Relaxed surfaces of B5Zr2TbMgNa (P-3m1)

Miller indices refer to the conventional cell with roughly a = 3.2 Å, c = 33.1 Å. A slab's termination, or an adsorbate's site, needn't be the most stable one. Unless it was free, the lattice is the bulk crystal's, which may come from another functional.

A (10-17) slab (50 B, 10 Mg, 10 Na, 10 Tb and 20 Zr atoms), relaxed in r2SCAN+rVV10 with the first 40 atoms held:
100
Lattice="3.1994 0 0 1.5997 38.2548 0 0 0 26.9141" pbc="T T F"
Tb 1.6 16.492 11.307
B 1.6 30.991 11.263
Mg 1.6 12.958 11.371
Zr 3.199 32.982 11.363
Na 1.6 9.507 11.485
B 3.199 18.601 11.476
B 1.6 34.962 11.456
B 3.199 26.548 11.865
Zr 1.6 28.53 11.959
B 3.199 30.522 12.059
B 1.6 22.106 12.466
Zr 3.199 24.099 12.567
B 1.6 26.08 12.661
Na 1.6 4.866 13.041
B 1.6 34.027 13.05
B 3.199 17.667 13.07
Mg 1.6 1.416 13.155
Zr 1.6 19.647 13.163
Tb 3.199 36.136 13.219
B 3.199 21.638 13.263
Tb 3.199 15.087 13.696
B 3.199 29.586 13.652
Mg 3.199 11.553 13.759
Zr 1.6 31.577 13.751
B 3.199 33.557 13.844
Na 3.199 8.103 13.873
B 1.6 17.196 13.865
B 1.6 25.143 14.253
Zr 3.199 27.125 14.347
B 1.6 29.118 14.448
B 3.199 20.701 14.855
Zr 1.6 22.694 14.955
B 3.199 24.676 15.049
Na 3.199 3.462 15.429
B 3.199 32.623 15.438
Mg 3.199 0.011 15.543
B 1.6 16.262 15.458
Zr 3.199 18.242 15.551
Tb 1.6 34.732 15.607
B 1.6 20.233 15.651
Na 1.6 7.681 7.518
Tb 1.6 0.296 7.728
Zr 3.199 26.946 7.801
B 1.6 25.013 7.876
Mg 1.6 3.841 7.98
B 1.6 28.703 8.022
Zr 1.6 22.487 8.402
B 1.6 36.821 8.436
B 3.199 20.668 8.492
B 3.199 24.498 8.462
Na 3.199 11.188 8.635
Tb 3.199 18.099 8.826
B 3.199 32.515 9.018
Zr 1.6 34.346 8.97
Mg 3.199 14.533 9.071
B 1.6 20.131 9.127
B 3.199 36.351 9.069
B 1.6 27.919 9.544
Zr 3.199 29.937 9.466
B 1.6 31.964 9.633
B 3.199 23.518 10.079
Na 3.199 6.126 10.193
Zr 1.6 25.497 10.236
B 3.199 27.466 10.301
Mg 3.199 2.624 10.442
B 1.6 19.085 10.682
B 3.199 35.44 10.66
Zr 3.199 21.071 10.842
Tb 1.6 37.598 10.796
B 1.6 23.044 10.861
Tb 1.6 13.625 16.118
B 1.6 28.18 16.053
Zr 3.199 30.153 16.072
B 1.6 32.139 16.232
B 3.199 15.783 16.254
Mg 1.6 10.345 16.472
B 3.199 23.758 16.613
Na 1.6 6.843 16.721
Zr 1.6 25.726 16.678
B 3.199 27.706 16.835
B 1.6 19.259 17.281
Zr 3.199 21.287 17.448
B 1.6 23.305 17.37
B 3.199 14.873 17.845
B 1.6 31.093 17.787
Mg 3.199 36.691 17.843
Zr 1.6 16.877 17.944
B 3.199 18.708 17.896
Tb 3.199 33.125 18.088
Na 1.6 1.781 18.279
B 3.199 30.556 18.422
B 1.6 14.403 18.478
B 3.199 26.726 18.452
Zr 1.6 28.736 18.513
Mg 3.199 9.128 18.934
B 1.6 22.521 18.892
B 1.6 26.211 19.038
Zr 3.199 24.278 19.113
Tb 3.199 12.673 19.186
Na 3.199 5.288 19.397

A (10-13) slab (40 B, 8 Mg, 8 Na, 8 Tb and 16 Zr atoms), relaxed in r2SCAN+rVV10 with the first 38 atoms held:
80
Lattice="3.1994 0 0 1.5997 34.0051 0 0 0 28.7451" pbc="T T F"
Mg 3.199 18.565 11.896
B 1.6 0.482 12.1
B 1.6 30.845 12.134
B 1.6 23.562 12.203
Tb 3.199 5.97 12.53
Zr 3.199 28.917 12.6
B 3.199 0.256 12.995
B 1.6 3.898 12.961
Na 3.199 15.286 12.974
Na 1.6 11.946 13.085
B 3.199 23.334 13.098
B 1.6 26.976 13.063
Tb 1.6 21.262 13.528
Zr 3.199 32.321 13.458
B 3.199 3.67 13.856
B 1.6 30.393 13.925
B 3.199 26.75 13.959
Mg 1.6 8.667 14.163
Zr 1.6 1.744 14.322
Zr 1.6 24.811 14.423
Mg 1.6 17.888 14.582
B 3.199 30.168 14.82
B 1.6 33.81 14.786
B 3.199 22.885 14.889
Tb 1.6 5.293 15.217
Zr 1.6 28.239 15.287
B 3.199 3.221 15.647
Na 1.6 14.609 15.661
B 3.199 33.584 15.682
Na 3.199 11.269 15.771
B 1.6 22.657 15.784
B 3.199 26.299 15.75
Zr 1.6 31.644 16.145
Tb 3.199 20.585 16.215
B 1.6 2.993 16.542
B 1.6 26.073 16.646
B 3.199 29.715 16.611
Mg 3.199 7.99 16.849
B 1.6 28.184 8.023
B 3.199 28.033 8.509
Mg 1.6 9.234 8.725
B 1.6 31.693 8.915
Zr 1.6 26.048 9.096
Tb 1.6 5.899 9.215
B 3.199 31.59 9.417
B 3.199 24.366 9.704
Na 3.199 12.294 9.768
Na 1.6 16.096 9.856
Zr 1.6 29.579 9.916
B 3.199 27.611 10.372
B 3.199 4.552 10.461
B 1.6 24.067 10.453
Tb 3.199 22.034 10.733
Zr 1.6 33.028 10.839
B 1.6 4.312 11.21
B 3.199 31.09 11.249
B 1.6 27.396 11.256
Mg 3.199 9.075 11.375
Zr 3.199 2.416 11.687
Zr 3.199 25.501 11.81
Zr 3.199 1.034 16.944
Zr 3.199 24.143 17.068
Mg 3.199 17.484 17.372
B 1.6 22.243 17.533
B 1.6 29.459 17.468
B 3.199 33.124 17.481
Zr 3.199 27.564 17.865
Tb 3.199 4.493 18.03
B 1.6 2.462 18.312
B 3.199 22.003 18.284
B 1.6 32.897 18.363
Zr 3.199 30.955 18.781
Na 1.6 10.465 18.887
Na 3.199 14.263 18.978
B 3.199 2.152 19.059
Tb 1.6 20.659 19.531
Zr 1.6 0.432 19.652
Mg 1.6 17.324 20.022
B 1.6 32.425 20.207
B 3.199 32.309 20.696

A (10-16) slab (50 B, 10 Mg, 10 Na, 10 Tb and 20 Zr atoms), relaxed in r2SCAN+rVV10 with the first 34 atoms held:
100
Lattice="3.1994 0 0 0 36.9273 0 0 0 27.8024" pbc="T T F"
Zr 0 31.011 12.217
B 1.6 33.006 12.189
Tb 0 18.956 12.346
B 1.6 29.027 12.252
Na 1.6 8.714 12.354
B 1.6 21.072 12.378
Mg 0 15.433 12.638
Mg 1.6 5.279 12.69
Tb 1.6 1.756 12.983
Na 0 11.997 12.975
B 0 36.567 12.95
B 0 24.633 13.139
Zr 1.6 26.628 13.111
B 0 28.612 13.077
B 1.6 32.174 13.838
Zr 0 34.167 13.809
B 1.6 36.149 13.774
B 1.6 20.242 14.029
Zr 0 22.224 13.993
B 1.6 24.217 13.964
B 0 27.78 14.726
Zr 1.6 29.763 14.692
B 0 31.758 14.663
Na 0 7.467 14.828
Tb 1.6 17.709 14.82
B 0 19.824 14.852
Mg 1.6 14.186 15.112
Mg 0 4.031 15.164
Na 1.6 10.75 15.449
B 1.6 35.32 15.424
Tb 0 0.508 15.457
B 1.6 23.386 15.614
Zr 0 25.381 15.585
B 1.6 27.365 15.551
Tb 1.6 3.718 7.358
Na 0 14.811 7.449
Mg 0 18.017 7.813
B 0 2.056 8.16
Zr 1.6 29.161 8.171
B 0 30.929 8.278
B 0 27.242 8.374
B 1.6 1.648 8.832
Zr 0 36.578 8.876
B 1.6 26.767 8.995
Zr 0 24.759 9.054
B 1.6 34.776 9.072
Na 0 9.895 9.293
B 1.6 22.974 9.278
Zr 1.6 32.242 9.638
Tb 1.6 20.426 9.695
B 0 34.273 9.708
Mg 0 6.313 9.828
B 0 30.24 9.846
B 0 22.472 9.945
Na 1.6 13.327 10.206
Mg 1.6 16.738 10.183
B 1.6 0.871 10.476
Tb 0 3.041 10.452
B 1.6 29.84 10.633
B 1.6 25.892 10.67
Zr 0 27.873 10.697
B 0 0.444 11.28
B 0 33.404 11.349
Zr 1.6 35.403 11.405
B 0 21.499 11.546
B 0 25.469 11.478
Zr 1.6 23.499 11.594
Zr 1.6 32.893 16.209
B 0 30.923 16.324
B 0 34.893 16.256
Zr 1.6 20.988 16.397
B 0 19.02 16.522
B 0 22.987 16.454
Zr 0 28.518 17.105
B 1.6 30.499 17.133
B 1.6 26.552 17.169
Tb 0 16.423 17.35
B 1.6 18.594 17.327
Mg 1.6 2.726 17.619
Na 1.6 6.137 17.597
B 0 33.92 17.857
Mg 0 13.151 17.975
B 0 26.152 17.956
B 0 22.119 18.094
Tb 1.6 35.965 18.107
Zr 1.6 24.149 18.164
Na 0 9.569 18.509
B 1.6 33.418 18.525
B 1.6 21.616 18.73
Zr 0 31.633 18.748
B 1.6 29.625 18.807
Zr 0 19.813 18.927
B 1.6 17.816 18.97
B 0 29.149 19.429
B 0 25.463 19.524
B 0 17.409 19.643
Zr 1.6 27.231 19.632
Mg 0 1.447 19.989
Na 0 4.653 20.353
Tb 1.6 15.746 20.444
